Relaxed structures: Fd-3m HfW2(111) on P63/mmc Mg(0001)

1 cell of HfW2(111) on 3 of Mg(0001), with [1-10] along [1-100]; the film is strained by +1.8% and +1.8% in the plane and −1.1% along its normal. The learned potential PET-MAD placed the film on the substrate, for up to three pairs of terminations. DFT then relaxed up to 6 Å on each side of the interface, with the rest of the substrate held and the rest of the film rigid, and the same atoms of each slab alone.

The interface (6 Hf, 15 Mg and 12 W atoms), relaxed in r2SCAN+rVV10:
33
Lattice="0 5.4417 0 -4.7126 -2.7208 0 0 0 38.4" pbc="T T F"
Mg -3.142 -1.814 7.28
Mg -1.571 0.907 7.28
Mg 0 3.628 7.28
Mg -4.711 -0.908 9.897
Mg -3.14 1.813 9.897
Mg -1.57 4.534 9.897
Mg -3.142 -1.814 12.494
Mg -1.571 0.907 12.494
Mg 0 3.628 12.494
Mg -1.578 -0.867 15.074
Mg -3.118 1.801 15.065
Mg -0.036 1.798 15.07
Mg -3.139 3.626 17.575
Mg 0 3.62 17.569
Mg -1.569 0.896 18.588
W -1.543 3.628 20.05
W -3.936 -0.436 20.05
W -3.938 2.223 20.054
Hf -1.567 0.902 21.657
W -3.139 3.621 22.192
Hf -4.71 0.9 22.727
W -4.712 -1.822 24.343
W -2.353 -0.459 24.342
W -2.353 2.258 24.343
Hf -4.71 0.9 25.956
W -1.568 0.9 26.5
Hf -3.138 3.622 27.031
W -3.137 0.902 28.659
W -0.78 2.262 28.655
W -0.78 4.982 28.654
Hf -3.132 3.622 30.219
W -4.705 0.9 30.72
Hf -1.567 0.904 31.131

The strained slab of Fd-3m HfW2(111) alone (6 Hf and 12 W atoms), relaxed in r2SCAN+rVV10:
18
Lattice="0 5.4417 0 -4.7126 -2.7208 0 0 0 25.6" pbc="T T F"
W -3.958 -0.421 7.304
W -3.959 2.206 7.323
W -1.526 3.619 7.305
Hf -1.575 0.9 8.754
W -3.142 3.627 9.354
Hf -0.006 3.617 9.902
W -2.357 -0.456 11.508
W -0.007 0.899 11.511
W -2.359 2.257 11.512
Hf -0.004 3.621 13.13
W -1.575 0.9 13.674
Hf -3.145 3.622 14.205
W -3.144 0.902 15.833
W -0.786 2.262 15.83
W -0.787 4.982 15.829
Hf -3.138 3.622 17.393
W -4.712 0.9 17.894
Hf -1.574 0.904 18.305

The interface (6 Hf, 15 Mg and 12 W atoms), relaxed in r2SCAN+rVV10:
33
Lattice="0 5.4417 0 -4.7126 -2.7208 0 0 0 38.4" pbc="T T F"
Mg -3.142 -1.814 7.447
Mg -1.571 0.907 7.447
Mg 0 3.628 7.447
Mg -4.711 -0.908 10.063
Mg -3.14 1.813 10.063
Mg -1.57 4.534 10.063
Mg -3.142 -1.814 12.66
Mg -1.571 0.907 12.66
Mg 0 3.628 12.66
Mg -4.709 -0.913 15.191
Mg -3.14 1.81 15.165
Mg -1.571 4.524 15.387
Mg -4.494 0.758 17.818
Mg -1.552 1.133 17.817
Mg -3.346 3.498 17.813
Hf -1.567 4.519 19.986
W -3.142 1.799 20.188
Hf -4.709 -0.923 20.838
W -2.36 0.437 22.402
W -4.705 1.794 22.402
W -2.359 3.145 22.401
Hf 0 1.789 24.01
W -1.57 4.511 24.56
Hf -3.14 1.79 25.086
W -3.139 -0.93 26.713
W -0.785 0.428 26.714
W -0.785 3.151 26.712
Hf -3.14 1.79 28.355
W -4.711 -0.93 28.857
Hf -1.57 4.512 29.482
W -3.908 0.457 30.923
W -1.603 1.79 30.923
W -3.914 3.117 30.924

The strained slab of Fd-3m HfW2(111) alone (6 Hf and 12 W atoms), relaxed in r2SCAN+rVV10:
18
Lattice="0 5.4417 0 -4.7126 -2.7208 0 0 0 25.6" pbc="T T F"
Hf -1.573 4.492 7.285
W -3.133 1.787 7.737
Hf -4.705 -0.936 8.274
W -2.35 0.421 9.791
W -4.708 1.783 9.791
W -2.35 3.144 9.791
Hf -4.708 -0.94 11.414
W -1.567 4.501 11.934
Hf -3.137 1.781 12.467
W -3.135 -0.939 14.094
W -0.781 0.419 14.095
W -0.781 3.142 14.093
Hf -3.137 1.781 15.736
W -4.708 -0.939 16.238
Hf -1.567 4.503 16.862
W -3.904 0.448 18.304
W -1.6 1.781 18.304
W -3.911 3.108 18.305

The interface (6 Hf, 15 Mg and 12 W atoms), relaxed in r2SCAN+rVV10:
33
Lattice="0 5.4417 0 -4.7126 -2.7208 0 0 0 38.4" pbc="T T F"
Mg -3.142 -1.814 6.741
Mg -1.571 0.907 6.741
Mg 0 3.628 6.741
Mg -4.711 -0.908 9.358
Mg -3.14 1.813 9.358
Mg -1.57 4.534 9.358
Mg -3.142 -1.814 11.955
Mg -1.571 0.907 11.955
Mg 0 3.628 11.955
Mg -1.542 -0.867 14.443
Mg -3.164 1.769 14.453
Mg -0.024 1.83 14.951
Mg -2.433 3.225 16.879
Mg -0.869 0.493 18.545
Mg -4.019 0.476 18.557
Hf -2.441 3.207 19.788
W -2.414 0.485 21.123
W -0.104 1.82 21.125
W -0.1 4.593 21.124
Hf -2.443 3.21 22.784
W -4.014 0.489 23.29
Hf -0.87 0.492 23.836
W -3.228 -0.873 25.441
W -3.227 1.849 25.441
W -0.871 3.21 25.442
Hf -0.871 0.487 27.082
W -2.441 3.207 27.598
Hf -4.012 0.487 28.136
W -3.999 -2.23 29.79
W -1.659 -0.88 29.786
W -1.658 1.857 29.788
Hf -4.006 0.493 31.218
W -0.867 0.493 31.739

The strained slab of Fd-3m HfW2(111) alone (6 Hf and 12 W atoms), relaxed in r2SCAN+rVV10:
18
Lattice="0 5.4417 0 -4.7126 -2.7208 0 0 0 25.6" pbc="T T F"
Hf -2.431 3.19 6.82
W -2.387 0.488 8.171
W -0.085 1.81 8.151
W -0.08 4.597 8.171
Hf -2.422 3.203 9.799
W -3.99 0.489 10.296
Hf -0.849 0.487 10.853
W -3.206 -0.876 12.458
W -3.206 1.845 12.458
W -0.85 3.206 12.459
Hf -0.849 0.483 14.099
W -2.42 3.203 14.615
Hf -3.991 0.484 15.153
W -3.978 -2.234 16.807
W -1.637 -0.884 16.803
W -1.637 1.853 16.805
Hf -3.985 0.49 18.235
W -0.846 0.49 18.756
